Relaxed structures from a DFT study of As on Si's site next to Pt on Si's site in Si (Fd-3m)

They can include metastable forms, forms that only their symmetry keeps from distorting, and reference structures, such as a clean host or a free molecule. Many lattices were held, and may come from another functional. Learned potentials proposed many of the starting structures, and made any amorphous part.

A supercell with the defect (1 As, 1 Pt and 214 Si atoms, net moment 1 μB), relaxed in HSE06:
216
Lattice="16.3327 0 0 0 0 16.3327 0 -16.3327 0" pbc="T T T"
Si 14.399 -2.098 0.615
Si 0.692 -15.657 0.669
Si 11.601 -15.688 0.681
Si 6.137 -15.641 0.678
Si 3.404 -12.924 0.679
Si 8.859 -12.934 0.683
Si 14.296 -12.936 0.681
Si 0.677 -10.201 0.684
Si 6.115 -10.197 0.685
Si 11.573 -10.206 0.686
Si 8.846 -7.487 0.685
Si 14.301 -7.456 0.699
Si 3.368 -7.445 0.692
Si 6.125 -4.76 0.682
Si 11.58 -4.75 0.688
Si 0.665 -4.571 0.697
Si 3.432 -2.018 0.665
Si 8.849 -2.041 0.68
Si 4.774 -14.28 2.037
Si 10.229 -14.311 2.037
Si 15.661 -14.303 2.033
Si 2.039 -11.566 2.041
Si 7.48 -11.574 2.041
Si 12.933 -11.574 2.041
Si 10.181 -8.875 2.044
Si 4.743 -8.826 2.043
Si 15.647 -8.841 2.046
Si 7.482 -6.127 2.042
Si 1.992 -6.037 2.041
Si 4.767 -3.395 2.038
Si 10.202 -3.408 2.043
Si 2.078 -0.663 2.029
Si 7.49 -0.678 2.04
Si 12.999 -0.749 2.017
Si 12.85 -6.19 2.063
Pt 15.576 -3.432 2.116
Si 0.745 -2.099 3.295
Si 8.857 -15.659 3.401
Si 14.306 -15.682 3.387
Si 3.421 -15.639 3.396
Si 0.68 -12.936 3.398
Si 6.125 -12.928 3.403
Si 11.577 -12.944 3.401
Si 3.391 -10.199 3.403
Si 8.833 -10.229 3.409
Si 14.289 -10.212 3.405
Si 0.663 -7.456 3.392
Si 6.122 -7.489 3.405
Si 11.517 -7.535 3.43
Si 3.411 -4.755 3.41
Si 8.84 -4.768 3.406
Si 11.587 -2.06 3.388
Si 6.127 -2.039 3.401
As 14.181 -4.858 3.513
Si 12.944 -14.313 4.75
Si 15.677 -0.749 4.695
Si 2.042 -14.3 4.755
Si 7.489 -14.295 4.76
Si 4.755 -11.568 4.761
Si 10.207 -11.586 4.762
Si 15.653 -11.574 4.761
Si 7.476 -8.859 4.766
Si 12.919 -8.869 4.774
Si 2.027 -8.828 4.758
Si 15.631 -6.191 4.844
Si 4.766 -6.125 4.763
Si 10.18 -6.14 4.777
Si 2.053 -3.389 4.757
Si 7.484 -3.403 4.764
Si 12.844 -3.421 4.85
Si 4.765 -0.679 4.761
Si 10.223 -0.693 4.757
Si 0.679 -15.688 6.093
Si 6.127 -15.654 6.122
Si 11.575 -15.66 6.118
Si 3.396 -12.934 6.122
Si 8.845 -12.939 6.127
Si 14.293 -12.944 6.117
Si 0.675 -10.206 6.12
Si 6.114 -10.214 6.129
Si 11.561 -10.229 6.133
Si 3.398 -7.482 6.123
Si 8.828 -7.501 6.137
Si 6.124 -4.766 6.127
Si 0.674 -4.75 6.114
Si 14.305 -2.06 6.107
Si 3.412 -2.042 6.133
Si 8.85 -2.047 6.122
Si 14.263 -7.535 6.177
Si 11.512 -4.798 6.182
Si 4.764 -14.29 7.48
Si 10.211 -14.299 7.482
Si 15.656 -14.311 7.465
Si 2.04 -11.566 7.479
Si 7.484 -11.573 7.486
Si 12.932 -11.586 7.486
Si 10.203 -8.857 7.49
Si 15.65 -8.875 7.513
Si 4.755 -8.847 7.487
Si 2.031 -6.123 7.478
Si 7.475 -6.13 7.494
Si 12.917 -6.14 7.513
Si 4.769 -3.405 7.49
Si 10.178 -3.406 7.516
Si 15.65 -3.408 7.491
Si 2.044 -0.682 7.481
Si 7.49 -0.682 7.481
Si 12.936 -0.693 7.471
Si 8.848 -15.656 8.845
Si 14.292 -15.659 8.837
Si 3.402 -15.648 8.842
Si 0.678 -12.934 8.834
Si 6.122 -12.932 8.848
Si 11.567 -12.939 8.848
Si 3.396 -10.208 8.849
Si 0.676 -7.487 8.848
Si 3.397 -4.764 8.844
Si 0.681 -2.041 8.845
Si 6.13 -2.042 8.846
Si 11.571 -2.047 8.844
Si 8.841 -10.214 8.853
Si 14.284 -10.229 8.861
Si 6.113 -7.489 8.854
Si 11.556 -7.501 8.866
Si 8.827 -4.772 8.867
Si 14.288 -4.768 8.854
Si 2.045 -14.282 10.2
Si 7.489 -14.291 10.206
Si 12.934 -14.295 10.205
Si 4.763 -11.566 10.207
Si 10.208 -11.573 10.21
Si 15.653 -11.574 10.214
Si 12.928 -8.859 10.218
Si 2.039 -8.844 10.212
Si 7.481 -8.847 10.212
Si 4.755 -6.123 10.213
Si 10.2 -6.13 10.218
Si 15.652 -6.127 10.212
Si 2.042 -3.401 10.206
Si 7.477 -3.403 10.217
Si 12.929 -3.403 10.21
Si 4.769 -0.676 10.199
Si 10.213 -0.682 10.204
Si 15.654 -0.678 10.204
Si 11.572 -15.654 11.567
Si 0.683 -15.641 11.557
Si 6.127 -15.65 11.567
Si 3.401 -12.922 11.57
Si 8.846 -12.932 11.571
Si 14.29 -12.928 11.568
Si 0.676 -10.198 11.579
Si 6.12 -10.206 11.573
Si 11.565 -10.214 11.58
Si 3.394 -7.482 11.577
Si 8.839 -7.489 11.58
Si 14.288 -7.489 11.571
Si 0.679 -4.76 11.569
Si 6.12 -4.763 11.573
Si 11.566 -4.766 11.57
Si 3.41 -2.037 11.558
Si 8.848 -2.042 11.564
Si 14.292 -2.039 11.566
Si 4.768 -14.282 12.926
Si 10.213 -14.29 12.929
Si 15.656 -14.28 12.919
Si 2.041 -11.559 12.934
Si 7.487 -11.566 12.931
Si 12.933 -11.568 12.939
Si 4.76 -8.841 12.934
Si 10.207 -8.847 12.938
Si 2.037 -6.114 12.939
Si 7.481 -6.123 12.939
Si 12.93 -6.125 12.928
Si 4.769 -3.394 12.925
Si 10.203 -3.405 12.925
Si 15.656 -3.395 12.927
Si 2.054 -0.664 12.907
Si 7.495 -0.676 12.925
Si 12.933 -0.679 12.928
Si 15.651 -8.826 12.951
Si 3.409 -15.644 14.285
Si 8.852 -15.648 14.291
Si 14.297 -15.639 14.272
Si 0.682 -12.924 14.29
Si 6.124 -12.922 14.293
Si 11.572 -12.934 14.297
Si 3.395 -10.193 14.299
Si 8.845 -10.208 14.298
Si 14.291 -10.199 14.303
Si 6.116 -7.482 14.299
Si 11.571 -7.482 14.296
Si 0.669 -7.445 14.326
Si 3.411 -4.753 14.282
Si 8.85 -4.764 14.297
Si 14.283 -4.755 14.283
Si 0.696 -2.018 14.262
Si 6.136 -2.037 14.284
Si 11.561 -2.042 14.281
Si 2.046 -14.285 15.648
Si 7.494 -14.281 15.649
Si 2.071 -3.358 15.622
Si 12.936 -3.389 15.641
Si 4.787 -0.664 15.639
Si 10.212 -0.682 15.649
Si 15.665 -0.663 15.616
Si 12.938 -14.3 15.652
Si 4.76 -11.558 15.652
Si 10.214 -11.566 15.654
Si 15.653 -11.566 15.655
Si 2.032 -8.826 15.662
Si 7.482 -8.843 15.655
Si 12.936 -8.828 15.666
Si 4.755 -6.114 15.657
Si 10.216 -6.123 15.663
Si 15.652 -6.037 15.702
Si 7.488 -3.401 15.652
